Relaxed structures: Fm-3m Ag(100) on Fm-3m TiC(100)

9 cells of Ag(100) on 8 of TiC(100), with [01-1] along [001]; the film is strained by −0.1% and −0.1% in the plane and +0.1% along its normal. The learned potential PET-MAD placed the film on the substrate, for up to three pairs of terminations. DFT then relaxed up to 6 Å on each side of the interface, with the rest of the substrate held and the rest of the film rigid, and the same atoms of each slab alone.

The interface (Ag54C48Ti48), relaxed in r2SCAN+rVV10:
150
Lattice="6.1178 6.1178 0 -6.1178 6.1178 0 0 0 38.4" pbc="T T F"
C -0.001 0 7.525
C -3.06 3.059 7.525
C -0.001 3.059 7.525
C 3.058 3.059 7.525
C -3.06 6.118 7.525
C -0.001 6.118 7.525
C 3.058 6.118 7.525
C -0.001 9.177 7.525
Ti -1.531 1.53 7.626
Ti 1.528 1.53 7.626
Ti -4.59 4.589 7.626
Ti -1.531 4.589 7.626
Ti 1.528 4.589 7.626
Ti 4.587 4.589 7.626
Ti -1.531 7.648 7.626
Ti 1.528 7.648 7.626
Ti -0.001 0.002 9.715
C 1.528 1.529 9.698
Ti -3.06 3.061 9.715
Ti -0.001 3.061 9.715
Ti 3.058 3.061 9.715
C -1.531 4.588 9.698
C 1.528 4.588 9.698
C 4.587 4.588 9.698
Ti -3.06 6.12 9.715
Ti -0.001 6.12 9.715
Ti 3.058 6.12 9.715
C -1.531 7.647 9.698
C 1.528 7.647 9.698
C 4.587 7.647 9.698
Ti -0.001 9.178 9.715
C 1.528 10.706 9.698
C 0 -0.001 11.852
Ti -1.53 1.532 11.859
Ti 1.528 1.532 11.859
C -3.059 3.058 11.852
C 0 3.058 11.852
C 3.059 3.058 11.852
Ti -4.589 4.591 11.859
Ti -1.53 4.591 11.859
Ti 1.528 4.591 11.859
Ti 4.587 4.591 11.859
C -3.059 6.117 11.852
C 0 6.117 11.852
C 3.058 6.117 11.852
Ti -1.53 7.65 11.859
Ti 1.528 7.649 11.859
C 0 9.176 11.852
Ti -0.001 0.001 14.005
C -1.531 1.531 14.028
C 1.529 1.53 14.024
Ti -3.059 3.06 14.008
Ti 0 3.06 14.004
Ti 3.058 3.06 14.001
C -4.589 4.589 14.028
C -1.531 4.589 14.028
C 1.529 4.589 14.024
C 4.588 4.589 14.024
Ti -3.059 6.119 14.004
Ti -0.001 6.119 14.005
Ti 3.058 6.118 14.004
C -1.53 7.648 14.024
C 1.529 7.649 14.028
Ti -0.001 9.178 14.004
Ti -1.535 1.535 16.145
Ti 1.526 1.527 16.142
Ti -4.584 4.584 16.145
Ti -1.535 4.584 16.145
Ti 1.526 4.592 16.142
Ti 4.591 4.592 16.142
Ti -1.527 7.645 16.143
Ti 1.534 7.653 16.145
C -0.001 0.001 16.183
C -3.059 3.06 16.198
C -0.002 3.06 16.186
C 3.059 3.06 16.188
C -3.059 6.117 16.186
C -0.001 6.118 16.183
C 3.058 6.12 16.186
C 0.001 9.177 16.186
Ti 0 0.001 18.235
Ti 0.014 3.059 18.24
Ti 3.058 3.06 18.229
Ti -3.06 6.133 18.24
Ti -0.001 6.118 18.235
Ti 3.058 6.104 18.24
Ti -0.015 9.177 18.24
Ti -3.059 3.06 18.286
C -1.532 1.532 18.391
C 1.527 1.528 18.359
C -4.587 4.587 18.391
C -1.532 4.587 18.392
C 1.527 4.591 18.359
C 4.59 4.591 18.36
C -1.528 7.646 18.36
C 1.531 7.65 18.39
Ag 1.137 5.007 20.643
Ag -4.985 7.239 20.643
Ag -1.104 7.245 20.644
Ag -1.106 11.117 20.644
Ag -1.067 3.069 20.789
Ag -3.036 5.036 20.784
Ag 3.086 7.213 20.78
Ag 1.108 9.183 20.776
Ag -3.045 9.181 21.037
Ag -0.965 0.988 22.712
Ag -5.115 5.137 22.708
Ag -0.963 5.143 22.713
Ag 1.006 7.11 22.706
Ag -3.041 3.065 22.842
Ag 0.97 3.064 22.807
Ag 3.076 5.171 22.805
Ag -3.042 7.075 22.806
Ag -0.933 9.181 22.804
Ag -1.004 3.065 24.831
Ag -3.04 5.1 24.831
Ag 1.033 5.11 24.835
Ag -5.085 7.136 24.836
Ag -0.995 7.138 24.835
Ag 3.078 7.146 24.831
Ag -3.04 9.182 24.796
Ag 1.042 9.182 24.831
Ag -0.995 11.226 24.835
Ag -1.001 1.025 26.884
Ag -3.04 3.064 26.884
Ag 1.039 3.064 26.884
Ag -5.079 5.104 26.884
Ag -1.001 5.104 26.884
Ag 3.078 5.104 26.884
Ag -3.04 7.143 26.884
Ag 1.039 7.143 26.884
Ag -1.001 9.182 26.884
Ag -1.004 3.063 28.933
Ag -3.043 5.102 28.933
Ag 1.036 5.102 28.933
Ag -5.082 7.142 28.933
Ag -1.004 7.142 28.933
Ag 3.075 7.141 28.933
Ag -3.043 9.181 28.933
Ag 1.036 9.181 28.933
Ag -1.004 11.22 28.933
Ag -1.004 1.025 30.943
Ag -3.043 3.064 30.943
Ag 1.035 3.064 30.943
Ag -5.083 5.104 30.943
Ag -1.004 5.104 30.943
Ag 3.074 5.104 30.943
Ag -3.043 7.143 30.943
Ag 1.035 7.143 30.943
Ag -1.004 9.182 30.943

The strained slab of Fm-3m Ag(100) alone (Ag54), relaxed in r2SCAN+rVV10:
54
Lattice="6.1178 6.1178 0 -6.1178 6.1178 0 0 0 24" pbc="T T F"
Ag -0.998 3.063 6.927
Ag -3.037 5.102 6.927
Ag 1.042 5.102 6.927
Ag -5.076 7.141 6.927
Ag -0.998 7.141 6.927
Ag 3.081 7.141 6.927
Ag -3.037 9.181 6.927
Ag 1.042 9.181 6.927
Ag -0.998 11.22 6.927
Ag -0.998 1.023 8.916
Ag -3.037 3.063 8.916
Ag 1.042 3.062 8.916
Ag -5.076 5.102 8.916
Ag -0.997 5.102 8.916
Ag 3.081 5.102 8.916
Ag -3.037 7.141 8.916
Ag 1.042 7.141 8.916
Ag -0.998 9.18 8.916
Ag -0.997 3.062 10.954
Ag -3.036 5.102 10.954
Ag 1.043 5.101 10.954
Ag -5.075 7.141 10.954
Ag -0.997 7.141 10.954
Ag 3.082 7.141 10.954
Ag -3.036 9.18 10.954
Ag 1.043 9.18 10.954
Ag -0.997 11.219 10.954
Ag -0.996 1.023 13.019
Ag -3.035 3.062 13.019
Ag 1.043 3.062 13.019
Ag -5.074 5.101 13.019
Ag -0.996 5.101 13.019
Ag 3.082 5.101 13.019
Ag -3.035 7.141 13.019
Ag 1.043 7.141 13.019
Ag -0.996 9.18 13.019
Ag -0.999 3.061 15.068
Ag -3.038 5.1 15.068
Ag 1.04 5.1 15.068
Ag -5.078 7.139 15.068
Ag -0.999 7.139 15.068
Ag 3.08 7.139 15.068
Ag -3.038 9.179 15.068
Ag 1.04 9.179 15.068
Ag -0.999 11.218 15.068
Ag -0.999 1.023 17.078
Ag -3.039 3.062 17.078
Ag 1.04 3.062 17.078
Ag -5.078 5.102 17.078
Ag -0.999 5.102 17.078
Ag 3.079 5.101 17.078
Ag -3.039 7.141 17.078
Ag 1.04 7.141 17.078
Ag -0.999 9.18 17.078
